Relaxed structures from a DFT study of gaseous AlF(NH2); name: amidofluoroaluminium

They can include metastable forms and fragments. An ion may have rearranged or come apart. Learned potentials proposed many of the starting structures.

The neutral form of AlF(NH2) (1 Al, 1 F, 2 H and 1 N atoms, doublet), relaxed in ωB97X-D3(BJ):
5
pbc="F F F"
Al -0.076 -0.237 1.152
F 0.391 -1.833 1.212
N -0.101 0.529 -0.443
H 0.149 0.057 -1.299
H -0.363 1.484 -0.621

The cation of AlF(NH2) (1 Al, 1 F, 2 H and 1 N atoms, charge +1, singlet), relaxed in ωB97X-D3(BJ):
5
pbc="F F F"
Al 0.114 -0.653 0.655
F 0.313 -1.774 1.78
N -0.096 0.541 -0.543
H 0.014 0.381 -1.537
H -0.345 1.504 -0.355

The anion of AlF(NH2) (1 Al, 1 F, 2 H and 1 N atoms, charge -1, singlet), relaxed in ωB97X-D3(BJ):
5
pbc="F F F"
Al -0.229 -0.144 1.303
F 0.387 -1.757 1.05
N -0.082 0.498 -0.426
H 0.274 -0.028 -1.215
H -0.35 1.43 -0.712
